Relaxed structures from a DFT study of an adlayer of Cp on Sc/Si-terminated ScSi(010) (axes c < a < b)

They can include metastable forms and reference structures, such as a clean host or a free molecule. Learned potentials proposed many of the starting structures, and made any amorphous part.

A slab (C25H25Sc32Si32), relaxed in rev-vdW-DF2 with the first 32 atoms held:
114
Lattice="10.8048 0 0 -0.896 10.7675 0 0 0 27.5" pbc="T T F"
Sc 0.619 0.673 6
Sc 6.022 0.673 6
Sc 3.096 3.365 6
Sc 8.499 3.365 6
Sc 0.171 6.057 6
Sc 5.574 6.057 6
Sc 2.648 8.749 6
Sc 8.051 8.749 6
Si 3.321 0.673 6.562
Si 8.723 0.673 6.562
Si 0.395 3.365 6.562
Si 5.798 3.365 6.562
Si 2.873 6.057 6.562
Si 8.275 6.057 6.562
Si -0.053 8.749 6.562
Si 5.35 8.749 6.562
Si 4.559 2.019 8.182
Si 9.961 2.019 8.182
Si 1.634 4.711 8.182
Si 7.036 4.711 8.182
Si 4.111 7.403 8.182
Si 9.514 7.403 8.182
Si 1.186 10.095 8.182
Si 6.588 10.095 8.182
Sc 1.858 2.019 8.744
Sc 7.26 2.019 8.744
Sc 4.335 4.711 8.744
Sc 9.738 4.711 8.744
Sc 1.41 7.403 8.744
Sc 6.812 7.403 8.744
Sc 3.887 10.095 8.744
Sc 9.289 10.095 8.744
Sc 9.947 2 10.947
Sc 1.63 4.687 10.924
Sc 4.135 7.414 10.942
Sc 9.504 7.391 10.906
Sc 1.198 10.105 10.935
Sc 4.548 2.028 10.984
Sc 7.014 4.715 10.965
Sc 6.59 10.109 10.976
Si 9.718 4.679 11.45
Si 1.432 7.4 11.449
Si 1.852 2.03 11.54
Si 7.237 2.017 11.535
Si 6.812 7.414 11.514
Si 3.905 10.111 11.532
Si 9.289 10.083 11.465
Si 4.312 4.716 11.559
Si 0.164 6.022 12.936
Si 0.593 0.645 13.045
Si 8.51 3.361 13.075
Si 5.565 6.105 13.098
Si 2.699 8.727 13.066
Si 8.094 8.751 13.077
Si 5.999 0.696 13.154
Si 3.063 3.369 13.182
Sc 0.004 8.67 13.618
Sc 8.345 6.038 13.703
Sc 2.754 6.082 13.696
Sc 3.187 0.615 13.845
Sc 8.763 0.687 13.862
Sc 0.317 3.358 13.868
Sc 5.851 3.448 13.96
Sc 5.464 8.764 14.031
H 1.935 9.67 15.408
H 4.018 1.381 15.619
H 1.021 1.943 15.592
H 9.305 10.736 15.557
C -0.022 7.642 15.813
C 6.892 4.599 15.9
H 7.679 5.35 15.906
H 4.992 5.79 15.912
C 9.714 6.712 15.884
C 1.199 6.916 15.894
H 7.186 0.402 15.982
C 5.492 4.836 16.004
C 10.265 5.416 16
C 0.88 5.539 16.013
H 2.177 7.378 16.044
H -0.14 8.717 15.993
C 6.043 10.114 16.043
C 9.925 0.897 16.088
C 0.024 2.043 16.06
C 7.126 3.222 16.145
H 8.688 7.009 16.105
C 6.967 9.042 16.104
H 8.047 9.123 16.057
C 1.644 10.47 16.11
C 3.178 0.991 16.217
H 8.098 2.744 16.219
H 9.714 4.503 16.209
H 1.587 4.74 16.249
C 4.867 3.609 16.255
C 6.242 7.858 16.329
C 4.746 9.591 16.273
C 5.878 2.61 16.359
H 3.797 3.469 16.351
C 4.867 8.195 16.436
H 3.838 10.163 16.407
H 6.664 6.885 16.53
H 5.718 1.578 16.647
H 4.07 7.521 16.744
C 9.27 0.912 17.345
C -0.133 2.701 17.305
C 1.001 10.231 17.351
C 2.929 1.486 17.517
H 0.446 9.345 17.644
H 8.56 0.179 17.717
H 0.435 3.559 17.655
H 3.283 2.423 17.936
C 9.695 2.041 18.06
C 2.134 0.555 18.197
H 9.338 2.339 19.045
H 1.727 0.678 19.198

A slab (C30H30Sc32Si32), relaxed in rev-vdW-DF2 with the first 32 atoms held:
124
Lattice="10.8048 0 0 -0.896 10.7675 0 0 0 27.5" pbc="T T F"
Sc 0.619 0.673 6
Sc 6.022 0.673 6
Sc 3.096 3.365 6
Sc 8.499 3.365 6
Sc 0.171 6.057 6
Sc 5.574 6.057 6
Sc 2.648 8.749 6
Sc 8.051 8.749 6
Si 3.321 0.673 6.562
Si 8.723 0.673 6.562
Si 0.395 3.365 6.562
Si 5.798 3.365 6.562
Si 2.873 6.057 6.562
Si 8.275 6.057 6.562
Si -0.053 8.749 6.562
Si 5.35 8.749 6.562
Si 4.559 2.019 8.182
Si 9.961 2.019 8.182
Si 1.634 4.711 8.182
Si 7.036 4.711 8.182
Si 4.111 7.403 8.182
Si 9.514 7.403 8.182
Si 1.186 10.095 8.182
Si 6.588 10.095 8.182
Sc 1.858 2.019 8.744
Sc 7.26 2.019 8.744
Sc 4.335 4.711 8.744
Sc 9.738 4.711 8.744
Sc 1.41 7.403 8.744
Sc 6.812 7.403 8.744
Sc 3.887 10.095 8.744
Sc 9.289 10.095 8.744
Sc 4.569 2.037 10.948
Sc 1.617 4.679 10.948
Sc 4.106 7.418 10.947
Sc 1.183 10.065 10.946
Sc 9.965 1.999 10.958
Sc 7.026 4.72 10.959
Sc 9.503 7.382 10.953
Sc 6.591 10.104 10.954
Si 1.861 1.987 11.508
Si 7.264 2.023 11.485
Si 4.324 4.729 11.512
Si 9.726 4.694 11.483
Si 1.399 7.373 11.516
Si 6.803 7.409 11.493
Si 3.891 10.11 11.519
Si 9.29 10.076 11.491
Si 3.092 3.354 13.047
Si 0.621 0.605 13.08
Si 6.053 0.725 13.09
Si 8.495 3.358 13.063
Si 0.13 5.993 13.085
Si 5.563 6.113 13.086
Si 2.645 8.737 13.068
Si 8.047 8.742 13.074
Sc 3.362 0.669 13.794
Sc 8.755 0.677 13.821
Sc 2.812 6.03 13.795
Sc 8.24 6.038 13.821
Sc 0.361 3.257 13.898
Sc 5.822 3.46 13.899
Sc -0.068 8.657 13.855
Sc 5.357 8.831 13.857
H 8.789 1.87 15.665
H 7.032 2.432 15.726
H 9.908 4.229 15.729
H 8.147 4.801 15.653
H 8.096 7.244 15.704
H 6.494 8.063 15.711
H 9.543 9.37 15.703
H 7.94 10.197 15.698
C 2.356 1.383 15.871
C 3.685 1.86 15.921
H 1.446 1.967 15.914
H 4.711 4.717 15.919
C 2.47 4.805 15.908
C 3.796 5.292 15.873
C 3.736 6.702 15.915
C 1.509 10.739 15.899
C 4.555 0.747 15.979
C 9.833 1.979 15.99
H 3.99 2.89 16.015
H 2.174 3.772 15.999
C 7.111 4.681 15.998
C 1.591 5.91 15.971
C 2.371 7.082 15.982
H 4.598 7.35 15.975
H 0.638 10.102 15.961
C 2.87 10.349 15.976
H 5.633 0.769 16.079
H 0.513 5.88 16.066
C 9.116 7.208 16.106
H 1.966 8.075 16.098
H 3.266 9.352 16.085
C 6.929 10.222 16.121
C 6.65 3.328 16.231
C 10.302 3.331 16.222
C 9.9 8.43 16.156
C 6.145 9.003 16.17
C 10.312 1.206 17.105
C 6.635 5.451 17.116
C 7.506 0.192 17.293
H 10.132 0.15 17.283
H 6.811 6.508 17.293
C 9.439 6.47 17.277
C 0.199 3.35 17.441
C -0.17 8.405 17.371
C 5.413 9.025 17.388
C 5.953 3.305 17.452
H 7.912 1.156 17.582
H 9.036 5.506 17.567
H 0.502 9.179 17.739
H 4.741 8.252 17.756
H 5.479 2.433 17.898
H 0.677 4.219 17.886
C 0.216 2.04 17.965
C 5.935 4.613 17.979
C -0.431 7.197 18.027
C 5.679 10.231 18.046
H 0.731 1.726 18.872
H 5.423 4.924 18.889
H 0.033 6.865 18.954
H 5.22 10.561 18.976

A slab (C30H30Sc32Si32), relaxed in rev-vdW-DF2 with the first 32 atoms held:
124
Lattice="10.8048 0 0 -0.896 10.7675 0 0 0 27.5" pbc="T T F"
Sc 0.619 0.673 6
Sc 6.022 0.673 6
Sc 3.096 3.365 6
Sc 8.499 3.365 6
Sc 0.171 6.057 6
Sc 5.574 6.057 6
Sc 2.648 8.749 6
Sc 8.051 8.749 6
Si 3.321 0.673 6.562
Si 8.723 0.673 6.562
Si 0.395 3.365 6.562
Si 5.798 3.365 6.562
Si 2.873 6.057 6.562
Si 8.275 6.057 6.562
Si -0.053 8.749 6.562
Si 5.35 8.749 6.562
Si 4.559 2.019 8.182
Si 9.961 2.019 8.182
Si 1.634 4.711 8.182
Si 7.036 4.711 8.182
Si 4.111 7.403 8.182
Si 9.514 7.403 8.182
Si 1.186 10.095 8.182
Si 6.588 10.095 8.182
Sc 1.858 2.019 8.744
Sc 7.26 2.019 8.744
Sc 4.335 4.711 8.744
Sc 9.738 4.711 8.744
Sc 1.41 7.403 8.744
Sc 6.812 7.403 8.744
Sc 3.887 10.095 8.744
Sc 9.289 10.095 8.744
Sc 4.574 2.049 10.949
Sc 1.623 4.691 10.946
Sc 4.113 7.431 10.948
Sc 1.189 10.078 10.945
Sc 9.97 2.006 10.96
Sc 7.032 4.726 10.956
Sc 9.509 7.39 10.954
Sc 6.596 10.111 10.953
Si 1.865 1.999 11.519
Si 7.27 2.032 11.484
Si 4.329 4.741 11.501
Si 9.733 4.704 11.486
Si 1.403 7.386 11.524
Si 6.811 7.417 11.491
Si 3.895 10.123 11.51
Si 9.297 10.085 11.494
Si 3.101 3.381 13.045
Si 0.628 0.609 13.092
Si 6.06 0.728 13.082
Si 8.501 3.369 13.064
Si 0.138 5.998 13.093
Si 5.572 6.115 13.075
Si 2.653 8.767 13.066
Si 8.052 8.752 13.075
Sc 3.382 0.698 13.802
Sc 8.747 0.688 13.82
Sc 2.835 6.059 13.789
Sc 8.236 6.052 13.823
Sc 0.373 3.26 13.901
Sc 5.829 3.458 13.895
Sc -0.064 8.655 13.861
Sc 5.361 8.826 13.852
H 8.902 1.959 15.643
H 7.12 2.543 15.725
H 10.004 4.343 15.729
H 8.259 4.885 15.677
H 8.209 7.332 15.697
H 6.594 8.165 15.7
H 9.65 9.479 15.715
H 8.048 10.282 15.709
C 3.784 6.869 15.848
C 2.442 1.547 15.856
C 3.788 1.986 15.858
H 1.55 2.161 15.9
H 4.12 3.012 15.913
H 4.818 4.912 15.927
C 3.886 5.46 15.884
C 2.408 7.21 15.925
H 4.626 7.548 15.895
C 2.449 0.141 15.961
C 4.623 0.851 15.966
C 9.93 2.093 16.005
C 7.211 4.79 15.995
C 2.579 4.937 15.969
C 1.667 6.017 15.986
H 1.977 8.196 15.989
H 0.664 10.303 16.047
C 2.902 10.479 16.034
H 5.703 0.847 16.054
H 2.313 3.902 16.106
H 0.591 5.96 16.095
C 9.214 7.321 16.134
C 6.236 9.106 16.149
C 7.022 10.327 16.097
C 6.722 3.442 16.214
C 10.382 3.449 16.238
C 9.995 8.541 16.18
H 3.268 9.477 16.198
C 10.411 1.323 17.119
C 6.74 5.56 17.114
C 7.596 0.299 17.269
H 10.236 0.267 17.296
H 6.928 6.614 17.298
C 9.536 6.584 17.304
C 6.02 3.423 17.433
C -0.075 8.521 17.397
C 5.5 9.134 17.362
C 0.277 3.473 17.458
H 8.001 1.262 17.558
H 9.134 5.619 17.593
H 4.829 8.359 17.731
H 0.601 9.291 17.761
H 5.531 2.556 17.873
H 0.746 4.347 17.905
C 0.303 2.164 17.983
C 6.019 4.728 17.967
C 5.762 10.343 18.017
C -0.339 7.316 18.056
H 0.816 1.855 18.892
H 5.505 5.042 18.875
H 5.297 10.677 18.944
H 0.122 6.987 18.986

A slab (C30H30Sc32Si32), relaxed in rev-vdW-DF2 with the first 32 atoms held:
124
Lattice="10.8048 0 0 -0.896 10.7675 0 0 0 27.5" pbc="T T F"
Sc 0.619 0.673 6
Sc 6.022 0.673 6
Sc 3.096 3.365 6
Sc 8.499 3.365 6
Sc 0.171 6.057 6
Sc 5.574 6.057 6
Sc 2.648 8.749 6
Sc 8.051 8.749 6
Si 3.321 0.673 6.562
Si 8.723 0.673 6.562
Si 0.395 3.365 6.562
Si 5.798 3.365 6.562
Si 2.873 6.057 6.562
Si 8.275 6.057 6.562
Si -0.053 8.749 6.562
Si 5.35 8.749 6.562
Si 4.559 2.019 8.182
Si 9.961 2.019 8.182
Si 1.634 4.711 8.182
Si 7.036 4.711 8.182
Si 4.111 7.403 8.182
Si 9.514 7.403 8.182
Si 1.186 10.095 8.182
Si 6.588 10.095 8.182
Sc 1.858 2.019 8.744
Sc 7.26 2.019 8.744
Sc 4.335 4.711 8.744
Sc 9.738 4.711 8.744
Sc 1.41 7.403 8.744
Sc 6.812 7.403 8.744
Sc 3.887 10.095 8.744
Sc 9.289 10.095 8.744
Sc 4.573 2.046 10.949
Sc 1.621 4.689 10.946
Sc 4.111 7.428 10.947
Sc 1.188 10.075 10.945
Sc 9.969 2.005 10.959
Sc 7.03 4.725 10.957
Sc 9.508 7.388 10.954
Sc 6.595 10.11 10.953
Si 1.865 1.996 11.516
Si 7.269 2.03 11.483
Si 4.328 4.738 11.505
Si 9.731 4.701 11.485
Si 1.403 7.383 11.522
Si 6.81 7.416 11.491
Si 3.894 10.12 11.513
Si 9.296 10.083 11.493
Si 3.099 3.374 13.046
Si 0.627 0.608 13.088
Si 6.059 0.729 13.084
Si 8.499 3.367 13.063
Si 0.136 5.997 13.09
Si 5.57 6.116 13.078
Si 8.051 8.75 13.074
Si 2.651 8.759 13.068
Sc 3.378 0.692 13.799
Sc 8.751 0.686 13.82
Sc 8.238 6.048 13.821
Sc 2.829 6.053 13.791
Sc 0.369 3.26 13.899
Sc 5.828 3.461 13.896
Sc -0.066 8.656 13.859
Sc 5.361 8.829 13.853
H 8.871 1.934 15.647
H 7.1 2.512 15.725
H 9.976 4.311 15.726
H 8.228 4.864 15.669
H 8.177 7.308 15.696
H 6.57 8.138 15.702
H 9.62 9.448 15.71
H 8.021 10.259 15.704
C 2.442 0.09 15.943
C 2.421 1.499 15.864
C 3.761 1.951 15.878
H 1.522 2.101 15.908
H 4.083 2.979 15.946
H 4.784 4.844 15.922
C 2.544 4.896 15.948
C 3.859 5.404 15.879
C 3.775 6.814 15.87
C 2.404 7.172 15.945
H 4.627 7.48 15.921
C 4.608 0.824 15.968
C 9.905 2.061 15.997
C 7.182 4.761 15.993
C 1.646 5.987 15.982
H 1.983 8.161 16.027
H 0.664 10.241 16.02
C 2.9 10.442 16.014
H 5.687 0.828 16.058
H 2.265 3.862 16.067
H 0.57 5.942 16.087
C 9.186 7.289 16.123
C 6.998 10.299 16.103
C 6.705 3.41 16.218
C 10.359 3.416 16.231
C 9.969 8.509 16.172
C 6.213 9.078 16.154
H 3.277 9.441 16.156
C 10.384 1.291 17.113
C 6.708 5.531 17.111
H 10.209 0.234 17.29
C 7.573 0.27 17.274
H 6.89 6.586 17.292
C 9.507 6.552 17.295
C 6.005 3.389 17.438
C -0.104 8.488 17.39
C 5.478 9.105 17.368
C 0.252 3.44 17.453
H 7.978 1.234 17.563
H 9.104 5.587 17.583
H 4.806 8.332 17.736
H 0.571 9.259 17.756
H 5.523 2.52 17.88
H 0.722 4.314 17.898
C 0.276 2.131 17.977
C 5.995 4.696 17.968
C -0.368 7.282 18.047
C 5.74 10.314 18.023
H 0.789 1.821 18.887
H 5.481 5.009 18.875
H 0.093 6.952 18.977
H 5.276 10.647 18.95

A slab (C30H30Sc32Si32), relaxed in rev-vdW-DF2 with the first 32 atoms held:
124
Lattice="10.8048 0 0 -0.896 10.7675 0 0 0 27.5" pbc="T T F"
Sc 0.619 0.673 6
Sc 6.022 0.673 6
Sc 3.096 3.365 6
Sc 8.499 3.365 6
Sc 0.171 6.057 6
Sc 5.574 6.057 6
Sc 2.648 8.749 6
Sc 8.051 8.749 6
Si 3.321 0.673 6.562
Si 8.723 0.673 6.562
Si 0.395 3.365 6.562
Si 5.798 3.365 6.562
Si 2.873 6.057 6.562
Si 8.275 6.057 6.562
Si -0.053 8.749 6.562
Si 5.35 8.749 6.562
Si 4.559 2.019 8.182
Si 9.961 2.019 8.182
Si 1.634 4.711 8.182
Si 7.036 4.711 8.182
Si 4.111 7.403 8.182
Si 9.514 7.403 8.182
Si 1.186 10.095 8.182
Si 6.588 10.095 8.182
Sc 1.858 2.019 8.744
Sc 7.26 2.019 8.744
Sc 4.335 4.711 8.744
Sc 9.738 4.711 8.744
Sc 1.41 7.403 8.744
Sc 6.812 7.403 8.744
Sc 3.887 10.095 8.744
Sc 9.289 10.095 8.744
Sc 9.937 2.022 10.922
Sc 1.633 4.701 10.947
Sc 7.035 4.716 10.948
Sc 9.534 7.384 10.949
Sc 4.55 2.004 10.967
Sc 4.121 7.406 10.961
Sc 1.2 10.08 10.956
Sc 6.578 10.098 10.957
Si 9.282 10.083 11.402
Si 1.853 2.023 11.509
Si 7.236 2.014 11.524
Si 4.329 4.704 11.512
Si 9.74 4.703 11.49
Si 1.438 7.39 11.532
Si 6.817 7.399 11.508
Si 3.892 10.088 11.549
Si 0.547 0.64 12.959
Si 8.107 8.774 13.001
Si 6.005 0.672 13.144
Si 3.102 3.353 13.09
Si 8.483 3.395 13.054
Si 0.189 6.005 13.068
Si 5.555 6.064 13.069
Si 2.695 8.716 13.14
Sc 8.743 0.702 13.78
Sc 0 8.758 13.781
Sc 3.166 0.626 13.921
Sc 0.321 3.239 13.868
Sc 5.854 3.405 13.851
Sc 8.258 6.092 13.903
Sc 5.479 8.733 13.943
Sc 2.848 6.027 13.975
H 9.289 8.546 15.192
H 10.028 5.764 15.348
H 5.505 4.878 15.436
H 5.45 2.087 15.54
H 2.59 4.329 15.463
H 8.112 1.813 15.644
H 9.362 4.015 15.624
H 1.278 6.761 15.607
H -0.396 10.39 15.564
C 1.492 0.056 15.686
C 1.719 1.462 15.702
H 0.925 2.209 15.727
C 6.72 7.85 15.91
C 9.926 7.955 15.901
C 6.917 9.261 15.903
H 7.882 9.761 15.859
C 9.163 1.832 15.997
C 6.198 4.223 15.999
C 9.619 6.52 16.037
H 7.526 7.114 15.968
C 9.807 3.136 16.089
C 5.676 9.882 16.146
C 1.772 10.182 16.112
H 6.427 0.185 16.223
C 3.023 1.679 16.18
C 5.975 2.801 16.194
C 2.752 5.128 16.206
C 5.351 7.611 16.174
H 1.874 9.109 16.24
C 2.086 6.407 16.263
H 4.875 6.648 16.348
C 4.708 8.858 16.3
C 3.627 0.423 16.395
H 3.474 2.638 16.392
H 3.669 8.961 16.557
H 4.609 0.276 16.819
C 9.555 1.119 17.168
C 6.765 4.705 17.216
C 9.885 8.473 17.237
C -0.215 3.151 17.266
H 6.973 5.744 17.447
C 9.553 6.236 17.412
H 9.181 0.146 17.478
C 6.43 2.463 17.471
C 3.377 4.914 17.459
C 2.319 6.94 17.545
H 9.939 9.526 17.502
H 0.439 3.961 17.589
H 3.998 4.066 17.738
H 9.467 5.242 17.84
H 6.447 1.467 17.91
C 10.451 1.902 17.904
H 1.917 7.874 17.93
C 6.93 3.635 18.09
C 9.692 7.431 18.141
C 3.115 6.029 18.268
H 0.164 1.596 18.813
H 7.393 3.678 19.074
H 9.675 7.521 19.226
H 3.513 6.188 19.27
